Relaxed structures from a DFT study of Al(CH3)Cl2 adsorbed on Ru(0001)

They can include metastable forms and reference structures, such as a clean host or a free molecule. Learned potentials proposed many of the starting structures, and made any amorphous part.

A slab (AlCCl2H3Ru64), relaxed in rev-vdW-DF2 with the first 32 atoms held:
71
Lattice="10.8425 0 0 -5.4212 9.3898 0 0 0 25" pbc="T T F"
Ru 0 1.565 6
Ru 2.711 1.565 6
Ru 5.421 1.565 6
Ru 8.132 1.565 6
Ru -1.355 3.912 6
Ru 1.355 3.912 6
Ru 4.066 3.912 6
Ru 6.777 3.912 6
Ru -2.711 6.26 6
Ru 0 6.26 6
Ru 2.711 6.26 6
Ru 5.421 6.26 6
Ru -4.066 8.607 6
Ru -1.355 8.607 6
Ru 1.355 8.607 6
Ru 4.066 8.607 6
Ru 1.355 0.783 8.138
Ru 4.066 0.783 8.138
Ru 6.777 0.783 8.138
Ru 9.487 0.783 8.138
Ru 0 3.13 8.138
Ru 2.711 3.13 8.138
Ru 5.421 3.13 8.138
Ru 8.132 3.13 8.138
Ru -1.355 5.477 8.138
Ru 1.355 5.477 8.138
Ru 4.066 5.477 8.138
Ru 6.777 5.477 8.138
Ru -2.711 7.825 8.138
Ru 0 7.825 8.138
Ru 2.711 7.825 8.138
Ru 5.421 7.825 8.138
Ru 2.72 1.557 10.248
Ru 1.36 3.912 10.245
Ru 0.005 1.561 10.265
Ru 5.422 1.56 10.271
Ru 8.14 1.563 10.264
Ru -1.353 3.905 10.279
Ru 4.065 3.906 10.286
Ru 6.783 3.912 10.268
Ru -2.706 6.255 10.276
Ru 0.005 6.259 10.272
Ru 2.714 6.253 10.271
Ru 5.429 6.254 10.269
Ru -4.063 8.602 10.277
Ru -1.347 8.599 10.271
Ru 1.367 8.606 10.286
Ru 4.075 8.604 10.265
Ru 1.363 0.794 12.331
Ru 4.051 0.758 12.327
Ru 6.783 0.756 12.324
Ru 9.49 0.783 12.331
Ru 0.018 3.127 12.331
Ru 2.677 3.104 12.339
Ru 8.164 3.141 12.326
Ru -1.351 5.471 12.332
Ru 1.334 5.47 12.327
Ru 6.821 5.503 12.327
Ru -2.709 7.825 12.332
Ru 0.007 7.823 12.331
Ru 2.697 7.839 12.325
Ru 5.45 7.844 12.326
Ru 5.45 3.104 12.367
Ru 4.061 5.509 12.37
Al 3.671 3.633 14.614
Cl 5.879 2.924 14.785
Cl 4.12 5.899 14.803
H 2.638 1.962 16.244
C 2.738 3.057 16.235
H 1.729 3.495 16.268
H 3.291 3.371 17.134

A slab (AlCCl2H3Ru64), relaxed in rev-vdW-DF2 with the first 32 atoms held:
71
Lattice="10.8425 0 0 -5.4212 9.3898 0 0 0 25" pbc="T T F"
Ru 0 1.565 6
Ru 2.711 1.565 6
Ru 5.421 1.565 6
Ru 8.132 1.565 6
Ru -1.355 3.912 6
Ru 1.355 3.912 6
Ru 4.066 3.912 6
Ru 6.777 3.912 6
Ru -2.711 6.26 6
Ru 0 6.26 6
Ru 2.711 6.26 6
Ru 5.421 6.26 6
Ru -4.066 8.607 6
Ru -1.355 8.607 6
Ru 1.355 8.607 6
Ru 4.066 8.607 6
Ru 1.355 0.783 8.138
Ru 4.066 0.783 8.138
Ru 6.777 0.783 8.138
Ru 9.487 0.783 8.138
Ru 0 3.13 8.138
Ru 2.711 3.13 8.138
Ru 5.421 3.13 8.138
Ru 8.132 3.13 8.138
Ru -1.355 5.477 8.138
Ru 1.355 5.477 8.138
Ru 4.066 5.477 8.138
Ru 6.777 5.477 8.138
Ru -2.711 7.825 8.138
Ru 0 7.825 8.138
Ru 2.711 7.825 8.138
Ru 5.421 7.825 8.138
Ru -1.349 8.599 10.238
Ru 0.007 1.561 10.266
Ru 2.72 1.56 10.268
Ru 5.424 1.562 10.268
Ru 8.138 1.563 10.267
Ru -1.35 3.905 10.286
Ru 1.36 3.915 10.263
Ru 4.071 3.907 10.285
Ru 6.785 3.913 10.264
Ru -2.707 6.255 10.275
Ru 0.011 6.254 10.278
Ru 2.722 6.256 10.271
Ru 5.423 6.256 10.271
Ru -4.058 8.609 10.272
Ru 1.361 8.609 10.273
Ru 4.072 8.608 10.267
Ru 1.351 0.754 12.332
Ru 4.069 0.757 12.336
Ru 6.786 0.754 12.331
Ru 9.489 0.783 12.333
Ru -0.019 3.132 12.326
Ru 8.155 3.134 12.327
Ru -1.35 5.476 12.329
Ru 1.34 5.504 12.325
Ru 4.073 5.519 12.323
Ru 6.8 5.507 12.325
Ru -2.706 7.836 12.329
Ru 0.001 7.839 12.327
Ru 2.716 7.832 12.332
Ru 5.421 7.83 12.332
Ru 2.681 3.135 12.37
Ru 5.457 3.135 12.368
Al 4.047 1.823 14.633
Cl 5.797 3.327 14.806
Cl 2.344 3.382 14.803
C 4.019 0.713 16.245
H 3.117 0.084 16.255
H 4.899 0.053 16.269
H 4.023 1.341 17.149

A slab (AlCCl2H3Ru64), relaxed in rev-vdW-DF2 with the first 32 atoms held:
71
Lattice="10.8425 0 0 -5.4212 9.3898 0 0 0 25" pbc="T T F"
Ru 0 1.565 6
Ru 2.711 1.565 6
Ru 5.421 1.565 6
Ru 8.132 1.565 6
Ru -1.355 3.912 6
Ru 1.355 3.912 6
Ru 4.066 3.912 6
Ru 6.777 3.912 6
Ru -2.711 6.26 6
Ru 0 6.26 6
Ru 2.711 6.26 6
Ru 5.421 6.26 6
Ru -4.066 8.607 6
Ru -1.355 8.607 6
Ru 1.355 8.607 6
Ru 4.066 8.607 6
Ru 1.355 0.783 8.138
Ru 4.066 0.783 8.138
Ru 6.777 0.783 8.138
Ru 9.487 0.783 8.138
Ru 0 3.13 8.138
Ru 2.711 3.13 8.138
Ru 5.421 3.13 8.138
Ru 8.132 3.13 8.138
Ru -1.355 5.477 8.138
Ru 1.355 5.477 8.138
Ru 4.066 5.477 8.138
Ru 6.777 5.477 8.138
Ru -2.711 7.825 8.138
Ru 0 7.825 8.138
Ru 2.711 7.825 8.138
Ru 5.421 7.825 8.138
Ru 0.002 1.563 10.278
Ru 2.725 1.571 10.26
Ru 5.427 1.563 10.267
Ru 8.142 1.56 10.258
Ru -1.355 3.914 10.268
Ru 1.373 3.906 10.261
Ru 4.073 3.916 10.278
Ru 6.776 3.917 10.272
Ru -2.707 6.247 10.274
Ru 5.43 6.246 10.281
Ru 0.002 6.257 10.252
Ru 2.723 6.253 10.277
Ru -4.063 8.595 10.255
Ru -1.342 8.611 10.27
Ru 1.358 8.602 10.281
Ru 4.074 8.6 10.255
Ru 9.493 0.747 12.341
Ru 1.407 0.754 12.34
Ru 4.029 0.774 12.326
Ru 6.793 0.79 12.342
Ru 0.009 3.127 12.33
Ru 2.709 3.116 12.33
Ru 8.13 3.124 12.34
Ru 4.076 5.485 12.329
Ru 6.774 5.515 12.334
Ru -2.742 7.845 12.316
Ru -0.003 7.822 12.346
Ru 2.76 7.838 12.318
Ru 5.425 7.826 12.335
Ru 5.418 3.131 12.354
Ru -1.343 5.475 12.354
Ru 1.359 5.461 12.355
Al 0.08 1.552 14.347
Cl 6.751 2.343 14.272
Cl 0.014 6.291 14.271
C 0.032 1.57 16.303
H 0.152 0.553 16.705
H -0.928 1.972 16.66
H 0.841 2.199 16.705

A slab (AlCCl2H3Ru64), relaxed in rev-vdW-DF2 with the first 32 atoms held:
71
Lattice="10.8425 0 0 -5.4212 9.3898 0 0 0 25" pbc="T T F"
Ru 0 1.565 6
Ru 2.711 1.565 6
Ru 5.421 1.565 6
Ru 8.132 1.565 6
Ru -1.355 3.912 6
Ru 1.355 3.912 6
Ru 4.066 3.912 6
Ru 6.777 3.912 6
Ru -2.711 6.26 6
Ru 0 6.26 6
Ru 2.711 6.26 6
Ru 5.421 6.26 6
Ru -4.066 8.607 6
Ru -1.355 8.607 6
Ru 1.355 8.607 6
Ru 4.066 8.607 6
Ru 1.355 0.783 8.138
Ru 4.066 0.783 8.138
Ru 6.777 0.783 8.138
Ru 9.487 0.783 8.138
Ru 0 3.13 8.138
Ru 2.711 3.13 8.138
Ru 5.421 3.13 8.138
Ru 8.132 3.13 8.138
Ru -1.355 5.477 8.138
Ru 1.355 5.477 8.138
Ru 4.066 5.477 8.138
Ru 6.777 5.477 8.138
Ru -2.711 7.825 8.138
Ru 0 7.825 8.138
Ru 2.711 7.825 8.138
Ru 5.421 7.825 8.138
Ru -4.064 8.609 10.249
Ru -1.335 8.607 10.236
Ru 0.008 1.553 10.275
Ru 2.712 1.56 10.274
Ru 5.432 1.567 10.281
Ru 8.14 1.562 10.282
Ru -1.352 3.908 10.267
Ru 1.364 3.908 10.269
Ru 4.069 3.9 10.275
Ru 6.78 3.905 10.272
Ru 2.71 6.249 10.264
Ru -2.711 6.252 10.259
Ru 0.007 6.254 10.274
Ru 5.435 6.259 10.28
Ru 1.356 8.61 10.265
Ru 4.075 8.607 10.257
Ru 1.347 0.773 12.345
Ru 4.073 0.778 12.329
Ru 6.769 0.787 12.329
Ru 9.505 0.819 12.336
Ru -0.003 3.127 12.331
Ru 2.702 3.108 12.331
Ru 5.412 3.096 12.331
Ru 8.141 3.098 12.325
Ru 1.32 5.446 12.324
Ru -1.328 5.484 12.327
Ru 4.049 5.471 12.341
Ru -2.67 7.847 12.303
Ru -0.018 7.821 12.322
Ru 2.713 7.83 12.338
Ru 6.801 5.447 12.378
Ru 5.351 7.806 12.418
C 4.037 7.112 14.05
H 2.969 7.529 14.242
H 3.947 5.997 14.306
Al -3.753 7.549 14.452
Cl 6.912 5.316 14.883
H 4.542 7.514 14.948
Cl -4.04 8.552 16.299

A slab (AlCCl2H3Ru64), relaxed in rev-vdW-DF2 with the first 32 atoms held:
71
Lattice="10.8425 0 0 -5.4212 9.3898 0 0 0 25" pbc="T T F"
Ru 0 1.565 6
Ru 2.711 1.565 6
Ru 5.421 1.565 6
Ru 8.132 1.565 6
Ru -1.355 3.912 6
Ru 1.355 3.912 6
Ru 4.066 3.912 6
Ru 6.777 3.912 6
Ru -2.711 6.26 6
Ru 0 6.26 6
Ru 2.711 6.26 6
Ru 5.421 6.26 6
Ru -4.066 8.607 6
Ru -1.355 8.607 6
Ru 1.355 8.607 6
Ru 4.066 8.607 6
Ru 1.355 0.783 8.138
Ru 4.066 0.783 8.138
Ru 6.777 0.783 8.138
Ru 9.487 0.783 8.138
Ru 0 3.13 8.138
Ru 2.711 3.13 8.138
Ru 5.421 3.13 8.138
Ru 8.132 3.13 8.138
Ru -1.355 5.477 8.138
Ru 1.355 5.477 8.138
Ru 4.066 5.477 8.138
Ru 6.777 5.477 8.138
Ru -2.711 7.825 8.138
Ru 0 7.825 8.138
Ru 2.711 7.825 8.138
Ru 5.421 7.825 8.138
Ru 6.775 3.898 10.246
Ru 4.075 8.6 10.246
Ru 0.014 1.568 10.273
Ru 2.718 1.552 10.278
Ru 5.419 1.561 10.275
Ru 8.138 1.563 10.266
Ru -1.343 3.904 10.266
Ru 1.353 3.91 10.272
Ru 4.085 3.906 10.271
Ru -2.7 6.264 10.255
Ru 0.007 6.262 10.273
Ru 2.716 6.255 10.277
Ru 5.428 6.262 10.284
Ru -4.058 8.603 10.254
Ru -1.338 8.608 10.281
Ru 1.352 8.6 10.272
Ru 1.357 0.763 12.324
Ru 4.062 0.768 12.329
Ru 6.774 0.786 12.346
Ru 9.496 0.781 12.343
Ru -0.026 3.121 12.326
Ru 2.715 3.122 12.34
Ru 5.457 3.122 12.328
Ru 8.136 3.168 12.325
Ru 6.831 5.43 12.333
Ru -1.368 5.478 12.325
Ru 1.347 5.467 12.345
Ru -2.711 7.82 12.341
Ru -0.039 7.808 12.333
Ru 2.716 7.855 12.333
Ru 5.444 7.863 12.337
Ru 4.065 5.465 12.389
Cl 8.117 0.004 14.27
Cl 2.672 4.682 14.279
Al 5.755 6.398 14.351
C 5.575 6.357 16.298
H 4.64 6.85 16.606
H 5.561 5.321 16.668
H 6.416 6.884 16.774

A slab (AlCCl2H3Ru64), relaxed in rev-vdW-DF2 with the first 32 atoms held:
71
Lattice="10.8425 0 0 -5.4212 9.3898 0 0 0 25" pbc="T T F"
Ru 0 1.565 6
Ru 2.711 1.565 6
Ru 5.421 1.565 6
Ru 8.132 1.565 6
Ru -1.355 3.912 6
Ru 1.355 3.912 6
Ru 4.066 3.912 6
Ru 6.777 3.912 6
Ru -2.711 6.26 6
Ru 0 6.26 6
Ru 2.711 6.26 6
Ru 5.421 6.26 6
Ru -4.066 8.607 6
Ru -1.355 8.607 6
Ru 1.355 8.607 6
Ru 4.066 8.607 6
Ru 1.355 0.783 8.138
Ru 4.066 0.783 8.138
Ru 6.777 0.783 8.138
Ru 9.487 0.783 8.138
Ru 0 3.13 8.138
Ru 2.711 3.13 8.138
Ru 5.421 3.13 8.138
Ru 8.132 3.13 8.138
Ru -1.355 5.477 8.138
Ru 1.355 5.477 8.138
Ru 4.066 5.477 8.138
Ru 6.777 5.477 8.138
Ru -2.711 7.825 8.138
Ru 0 7.825 8.138
Ru 2.711 7.825 8.138
Ru 5.421 7.825 8.138
Ru 2.724 6.26 10.235
Ru 0.001 1.555 10.257
Ru 2.725 1.555 10.263
Ru 5.424 1.559 10.265
Ru 8.14 1.566 10.276
Ru -1.347 3.911 10.305
Ru 1.361 3.915 10.264
Ru 4.074 3.915 10.278
Ru 6.787 3.905 10.275
Ru -2.713 6.255 10.255
Ru 0.013 6.252 10.264
Ru 5.431 6.258 10.276
Ru -4.074 8.596 10.272
Ru -1.347 8.611 10.264
Ru 1.366 8.604 10.278
Ru 4.077 8.602 10.273
Ru 1.349 0.776 12.318
Ru 4.108 0.806 12.32
Ru 6.781 0.791 12.329
Ru 9.453 0.76 12.332
Ru 2.726 3.119 12.346
Ru 5.431 3.126 12.328
Ru 8.116 3.114 12.345
Ru 6.745 5.445 12.332
Ru 1.407 5.505 12.331
Ru 4.07 5.483 12.329
Ru -2.716 7.816 12.318
Ru 0.002 7.836 12.348
Ru 2.721 7.824 12.33
Ru 5.398 7.804 12.328
Ru -0.011 3.103 12.383
Ru -1.382 5.473 12.375
Cl 1.398 2.171 14.325
Cl -1.492 7.172 14.328
Al 0.254 4.852 14.398
C 0.183 4.803 16.35
H -0.717 4.264 16.686
H 1.066 4.287 16.754
H 0.153 5.821 16.764
